Relaxed structures from a DFT study of a stack of SiO2 on Si3N4

They can include metastable forms and reference structures, such as a clean host or a free molecule. Learned potentials proposed many of the starting structures, and made any amorphous part.

A periodic cell (H11N81O75Si97), relaxed in r2SCAN:
264
Lattice="11.3 0 0 0 11.3 0 0.0291 0.0511 25.4063" pbc="T T T"
O 6.3 10.149 0.133
Si 6.869 8.628 0.236
N 1.793 6.472 0.335
Si 3.211 9.735 0.302
O 10.504 10.591 0.313
O 8.998 5.901 0.364
N 10.716 7.866 0.419
Si 9.628 2.256 0.679
O 4.99 5.93 0.786
N 4.184 8.37 0.808
O 11.082 2.949 0.928
N 1.671 9.27 0.868
Si 1.152 2.017 1.049
Si 6.122 4.807 1.078
N 3.773 11.152 1.083
N 8.301 3.103 1.284
Si 3.476 3.832 1.318
Si 5.507 10.919 1.277
Si 10.009 6.619 1.404
N 6.264 1.046 1.612
O 2.556 2.54 1.663
N 5.086 3.519 1.72
N 9.259 0.87 1.818
N 6.628 7.97 1.824
Si 10.618 11.128 1.876
N 11.204 5.508 1.994
Si 1.526 6.133 1.957
Si 7.773 1.601 2.07
N 0.675 0.884 2.21
N 2.716 4.965 2.332
N 7.108 5.289 2.426
Si 5.029 8.42 2.369
Si 1.302 9.192 2.568
Si 5.516 2.164 2.722
Si 8.036 3.899 2.796
N 10.979 9.771 2.847
N 5.204 10.059 2.796
Si 7.395 6.931 2.948
N 9.151 7.112 2.896
H 10.266 9.054 2.942
Si 3.754 11.023 2.88
N 1.476 7.543 3.07
N 7.075 2.553 3.408
Si 10.98 4.615 3.447
H 3.623 6.888 3.465
N 2.382 10.183 3.505
N 4.304 1.269 3.629
N 0.879 3.425 3.737
N 9.492 3.846 3.731
N 4.404 7.488 3.684
Si 0.707 1.694 3.826
Si 2.385 4.243 3.847
H 9.72 1.855 4.084
N 10.463 1.277 4.444
Si 9.658 6.719 4.534
N 11.162 5.994 4.637
N 6.827 7.381 4.581
N 2.418 5.669 4.732
Si 1.343 6.919 4.721
N 1.956 1.139 4.902
N 3.435 3.523 4.991
Si 3.523 1.859 5.105
N 8.44 5.55 5.114
Si 1.892 10.711 5.093
H 7.413 2.454 5.205
Si 5.243 7.207 5.156
Si 9.031 4.013 5.452
N 0.326 10.4 5.667
Si 10.281 0.303 5.776
N 9.268 7.774 5.849
Si 7.787 6.841 5.923
N 8.066 2.701 5.959
Si 3.309 4.985 5.961
N 4.87 5.662 6.021
N 1.85 7.697 6.211
N 3.074 10.138 6.232
N 8.918 10.676 6.274
H 10.862 4.983 6.364
H 5.555 10.673 6.407
N 10.18 4.288 6.648
N 5.065 8.272 6.556
N 4.175 1.53 6.684
Si 3.353 8.518 6.796
Si 9.295 9.078 6.897
Si 4.285 11.125 6.964
N 10.74 0.848 7.308
N 2.279 5.164 7.374
Si 5.795 5.266 7.434
N 7.006 6.549 7.402
Si 0.362 10.634 7.374
Si 7.471 2.482 7.55
N 6.065 3.537 7.649
Si 1.824 6.789 7.741
N 7.698 9.156 7.752
Si 7.984 10.892 7.752
N 6.799 0.863 7.918
Si 6.329 8.131 7.857
N 10.762 9.284 7.953
N 1.635 0.201 8.149
Si 4.676 2.545 8.088
Si 10.255 3.788 8.243
N 0.589 3.151 8.274
N 3.164 7.684 8.325
Si 0.533 1.487 8.41
N 8.929 2.709 8.508
Si 1.959 4.058 8.634
N 4.221 10.836 8.693
N 3.268 3.083 8.886
N 4.903 5.538 8.852
N 0.581 6.946 8.946
Si 5.666 0.365 9.238
N 8.881 11.166 9.194
Si 0.238 8.602 9.305
Si 4.295 7.011 9.444
Si 2.6 10.959 9.437
N 5.616 8.143 9.469
Si 9.406 1.465 9.599
N 10.22 4.85 9.59
H 5.273 4.978 9.613
N 5.102 1.855 9.712
N 1.696 9.541 9.874
N 11.091 1.267 9.975
H 9.363 4.835 10.124
N 1.706 4.823 10.17
Si 0.243 5.734 10.208
N 6.47 10.644 10.302
Si 3.572 2.292 10.423
N 2.419 0.986 10.675
Si 8.055 11.176 10.683
Si 5.863 9.137 10.848
N 10.899 8.685 10.895
N 8.437 1.579 10.993
N 3.858 6.494 11.038
H 8.79 7.048 11.049
Si 0.652 0.86 11.379
Si 2.924 5.018 11.357
Si 1.171 9.211 11.472
N 3.674 3.475 11.716
N 11.161 6.248 11.844
Si 9.969 7.541 11.773
O 7.037 8.74 11.937
N 4.46 9.182 11.914
N 8.706 10.751 12.24
Si 3.76 7.642 12.32
N 0.946 10.675 12.285
N 2.03 8.01 12.408
Si 9.083 1.167 12.503
N 10.784 1.597 12.604
O 2.227 5.409 12.787
O 5.617 4.746 12.928
Si 1.146 6.609 12.941
Si 7.433 9.94 13.009
N 6.086 11.069 13.04
Si 4.538 3.543 13.257
N 9.62 8.166 13.329
Si 4.605 10.254 13.32
H 10.187 8.987 13.522
O 3.258 11.139 13.534
O 5.42 2.251 13.602
O 8.051 1.629 13.696
N 4.658 7.057 13.754
Si 1.697 10.749 13.811
Si 6.015 5.969 13.914
O 7.465 6.757 13.9
Si 6.512 1.147 13.971
Si 0.122 1.894 14.138
O 1.222 3.07 14.172
O 0.831 6.874 14.523
Si 8.42 7.949 14.53
O 0.903 0.561 14.639
O 3.616 3.754 14.622
O 1.521 9.422 14.687
N 7.569 9.446 14.658
N 4.843 9.552 14.903
O 10.278 2.224 15.211
Si 4.517 7.921 15.247
O 6.198 5.164 15.323
Si 2.259 3.289 15.413
O 6.387 0.532 15.485
Si 1.529 8.014 15.464
Si 6.283 10.19 15.641
O 3.05 7.62 15.838
O 9.125 7.774 15.971
O 2.438 1.869 16.237
O 5.639 7.407 16.33
O 1.525 4.354 16.449
Si 6.335 5.975 16.713
Si 10.251 2.004 16.807
O 10.502 5.783 16.82
O 0.814 8.231 16.887
O 8.755 1.556 17.148
Si 9.309 6.788 17.237
O 0.09 0.964 17.262
O 7.829 6.102 17.335
O 6.159 9.953 17.251
Si 1.697 0.895 17.363
Si 0.217 4.666 17.405
O 1.974 10.572 17.474
O 10.591 3.364 17.58
O 5.471 5.14 17.753
Si 1.218 9.254 18.096
O 4.688 2.794 18.361
Si 7.978 1.79 18.536
O 7.282 3.255 18.583
Si 5.837 10.77 18.621
O 6.839 0.703 18.703
O 2.264 1.575 18.726
Si 5.804 3.912 18.733
O 9.68 7.503 18.66
O 11.093 9.711 18.728
O 4.38 0.162 18.756
O 0.61 5.126 18.891
Si 3.831 1.646 19.123
O 2.094 8.403 19.193
Si 9.985 8.846 19.54
O 9.061 1.494 19.692
O 8.564 9.574 19.766
O 6.035 9.841 19.94
O 5.737 4.611 20.182
O 3.837 6.56 20.201
Si 0.743 4.98 20.495
Si 2.509 7.473 20.477
O 3.933 2.117 20.665
O 1.842 3.811 20.712
O 1.32 6.445 20.939
Si 7.377 9.843 20.855
O 10.615 8.744 21.045
Si 4.837 5.611 21.081
Si 8.976 0.993 21.229
O 10.655 4.55 21.278
Si 3.134 3.244 21.503
O 7.673 11.328 21.488
O 10.248 0.067 21.595
O 2.893 8.459 21.716
O 8.957 2.413 22.016
O 3.986 4.547 21.97
O 5.794 6.536 21.973
O 7.28 8.711 22.012
Si 10.845 9.961 22.126
Si 10.041 3.552 22.446
O 1.123 10.267 22.359
O 2.658 2.453 22.805
Si 6.812 7.403 22.872
O 11.28 2.673 22.979
Si 2.192 9.208 22.956
O 8.093 6.486 23.274
O 10.129 9.465 23.485
Si 1.4 2.929 23.668
O 9.331 4.325 23.688
O 1.442 4.612 23.737
O 1.274 8.147 23.78
O 3.671 6.547 23.993
O 3.221 9.83 24.056
Si 8.329 5.361 24.432
N 6.107 7.788 24.387
Si 2.533 5.502 24.566
H 9.532 1.821 24.714
O 1.494 1.869 24.895
O 6.914 4.768 25.012
Si 4.697 7.171 25.125
Si 9.959 9.271 25.076
O 3.351 4.238 25.174
O 8.44 8.887 25.342
Si 1.072 7.991 25.372

A periodic cell (H11N81O75Si97), relaxed in HSE06:
264
Lattice="11.3 0 0 0 11.3 0 0.0291 0.0511 25.4063" pbc="T T T"
O 6.302 10.148 0.143
Si 6.866 8.628 0.245
Si 3.216 9.731 0.311
O 10.496 10.59 0.328
O 9.012 5.9 0.361
N 1.792 6.476 0.353
N 10.718 7.872 0.438
Si 9.632 2.257 0.699
O 4.999 5.923 0.792
N 4.193 8.37 0.815
N 1.677 9.27 0.881
O 11.081 2.954 0.952
Si 1.152 2.032 1.065
Si 6.131 4.8 1.083
N 3.778 11.147 1.092
N 8.299 3.1 1.298
Si 3.481 3.839 1.332
Si 5.509 10.913 1.288
Si 10.01 6.618 1.411
N 6.269 1.04 1.626
O 2.556 2.551 1.683
N 5.091 3.517 1.727
N 9.264 0.877 1.831
N 6.626 7.967 1.83
Si 10.621 11.133 1.885
N 11.205 5.514 2.009
Si 1.524 6.139 1.974
Si 7.776 1.602 2.082
N 0.679 0.888 2.217
N 2.716 4.97 2.342
N 7.113 5.287 2.43
Si 5.033 8.42 2.376
Si 1.304 9.198 2.577
Si 5.519 2.16 2.726
Si 8.035 3.898 2.808
N 5.204 10.059 2.803
N 9.149 7.111 2.897
H 10.272 9.06 2.944
N 10.983 9.777 2.855
Si 3.756 11.024 2.886
Si 7.394 6.926 2.953
N 1.474 7.549 3.082
N 7.075 2.551 3.416
Si 10.979 4.621 3.461
H 3.621 6.891 3.469
N 2.383 10.187 3.513
N 4.306 1.269 3.634
N 0.874 3.426 3.742
N 9.49 3.85 3.743
N 4.402 7.488 3.688
Si 0.708 1.694 3.829
Si 2.378 4.24 3.85
H 9.731 1.881 4.105
N 10.464 1.281 4.447
Si 9.652 6.718 4.532
N 11.158 5.998 4.646
N 6.821 7.38 4.578
N 2.411 5.665 4.733
Si 1.341 6.919 4.726
N 1.959 1.141 4.902
N 3.428 3.524 4.994
Si 3.523 1.861 5.105
N 8.433 5.556 5.109
Si 1.891 10.717 5.099
H 7.417 2.461 5.202
Si 5.239 7.204 5.157
Si 9.027 4.024 5.459
N 0.323 10.411 5.672
Si 10.281 0.307 5.778
N 9.26 7.779 5.843
Si 7.781 6.85 5.918
N 8.062 2.712 5.961
Si 3.306 4.987 5.96
N 4.866 5.662 6.017
N 1.857 7.694 6.214
N 3.067 10.139 6.239
N 8.918 10.68 6.271
H 10.838 5.011 6.373
H 5.549 10.665 6.423
N 5.06 8.271 6.551
N 4.175 1.53 6.682
N 10.166 4.309 6.659
Si 3.352 8.52 6.796
Si 9.29 9.083 6.891
Si 4.277 11.128 6.969
N 10.728 0.848 7.316
N 2.283 5.166 7.372
Si 5.791 5.269 7.428
N 6.999 6.553 7.392
Si 0.35 10.636 7.378
Si 7.467 2.487 7.55
N 6.062 3.541 7.648
Si 1.832 6.788 7.742
N 7.689 9.159 7.732
Si 7.976 10.893 7.743
Si 6.323 8.133 7.846
N 6.793 0.868 7.913
N 10.755 9.281 7.947
N 1.628 0.206 8.138
Si 4.676 2.544 8.084
Si 10.252 3.793 8.246
N 0.585 3.155 8.27
N 3.167 7.688 8.325
Si 0.53 1.492 8.408
N 8.927 2.712 8.505
Si 1.958 4.061 8.629
N 4.211 10.842 8.696
N 4.906 5.54 8.847
N 3.266 3.084 8.878
N 0.586 6.947 8.938
Si 5.66 0.368 9.231
N 8.874 11.159 9.182
Si 0.239 8.601 9.295
Si 4.301 7.013 9.437
Si 2.59 10.968 9.428
N 5.619 8.144 9.458
Si 9.408 1.454 9.577
N 10.223 4.857 9.59
H 5.277 4.981 9.604
N 5.092 1.855 9.704
N 1.69 9.546 9.859
N 11.087 1.262 9.966
H 9.376 4.83 10.138
N 1.71 4.829 10.16
Si 0.249 5.739 10.201
N 6.466 10.647 10.291
Si 3.563 2.294 10.411
N 2.406 0.992 10.662
Si 8.05 11.178 10.671
Si 5.872 9.136 10.837
N 10.907 8.678 10.887
N 8.441 1.573 10.973
N 3.866 6.49 11.028
H 8.802 7.036 11.037
Si 2.93 5.02 11.345
Si 0.651 0.855 11.366
Si 1.175 9.208 11.458
N 3.669 3.473 11.706
N 11.172 6.251 11.837
Si 9.976 7.535 11.765
O 7.055 8.743 11.913
N 4.478 9.167 11.906
N 8.709 10.756 12.225
Si 3.768 7.634 12.311
N 0.952 10.672 12.267
N 2.042 8.014 12.393
Si 9.085 1.168 12.483
N 10.789 1.589 12.589
O 2.237 5.418 12.773
O 5.603 4.736 12.933
Si 1.158 6.616 12.929
Si 7.444 9.935 12.993
N 6.094 11.059 13.024
Si 4.527 3.531 13.249
N 9.612 8.163 13.315
Si 4.62 10.237 13.306
H 10.18 8.979 13.515
O 3.272 11.116 13.506
O 5.41 2.238 13.584
O 8.042 1.639 13.661
N 4.66 7.052 13.747
Si 1.712 10.744 13.786
Si 6.513 1.143 13.945
Si 6.012 5.961 13.909
O 7.458 6.751 13.886
Si 0.118 1.879 14.128
O 1.176 3.088 14.201
O 0.844 6.887 14.507
Si 8.414 7.94 14.515
O 0.942 0.57 14.61
O 3.595 3.728 14.607
N 7.574 9.441 14.642
O 1.522 9.428 14.671
N 4.856 9.545 14.889
O 10.251 2.139 15.191
Si 4.525 7.918 15.236
O 6.202 5.162 15.317
Si 2.242 3.292 15.418
O 6.399 0.53 15.458
Si 1.539 8.024 15.451
Si 6.291 10.192 15.621
O 3.057 7.631 15.822
O 9.114 7.76 15.956
O 2.42 1.88 16.248
O 5.639 7.399 16.322
O 1.535 4.372 16.453
Si 6.337 5.97 16.707
Si 10.245 1.983 16.791
O 10.508 5.8 16.832
O 0.832 8.244 16.877
O 8.758 1.546 17.166
Si 9.302 6.793 17.233
O 6.16 9.968 17.233
O 0.092 0.965 17.272
O 7.828 6.101 17.329
Si 1.697 0.899 17.375
Si 0.215 4.667 17.392
O 10.583 3.368 17.509
O 1.972 10.578 17.487
O 5.48 5.126 17.741
Si 1.224 9.253 18.098
O 4.693 2.795 18.387
Si 7.981 1.787 18.55
O 7.285 3.249 18.594
Si 5.843 10.77 18.612
O 6.846 0.698 18.706
O 2.274 1.571 18.733
Si 5.812 3.913 18.738
O 9.661 7.514 18.654
O 11.098 9.694 18.734
O 4.391 0.165 18.759
O 0.592 5.08 18.892
Si 3.837 1.642 19.136
O 2.101 8.402 19.191
Si 9.981 8.844 19.544
O 9.055 1.496 19.712
O 8.565 9.575 19.777
O 6.042 9.836 19.926
O 5.749 4.632 20.175
O 3.839 6.567 20.213
Si 0.74 4.965 20.493
Si 2.506 7.471 20.475
O 3.925 2.104 20.679
O 1.845 3.809 20.725
O 1.314 6.437 20.911
Si 7.372 9.84 20.855
Si 4.843 5.614 21.081
O 10.605 8.744 21.052
Si 8.971 0.986 21.244
O 10.657 4.541 21.282
Si 3.136 3.241 21.511
O 7.667 11.322 21.493
O 10.238 0.057 21.612
O 2.869 8.452 21.723
O 8.967 2.403 22.033
O 3.999 4.539 21.957
O 5.793 6.534 21.982
O 7.265 8.709 22.009
Si 10.836 9.953 22.139
O 1.113 10.258 22.371
Si 10.043 3.551 22.454
O 2.661 2.465 22.82
Si 6.808 7.404 22.877
O 11.286 2.689 22.998
Si 2.182 9.203 22.968
O 8.087 6.488 23.282
O 10.129 9.459 23.501
Si 1.406 2.946 23.683
O 9.324 4.331 23.681
O 1.451 4.624 23.752
O 1.271 8.146 23.799
O 3.672 6.548 24.016
O 3.213 9.826 24.065
Si 8.332 5.364 24.435
N 6.109 7.789 24.394
Si 2.536 5.508 24.589
H 9.541 1.83 24.732
O 1.497 1.896 24.913
O 6.924 4.765 25.022
Si 4.705 7.167 25.139
Si 9.956 9.27 25.091
O 3.349 4.241 25.191
Si 1.073 7.994 25.39
O 8.439 8.886 25.357
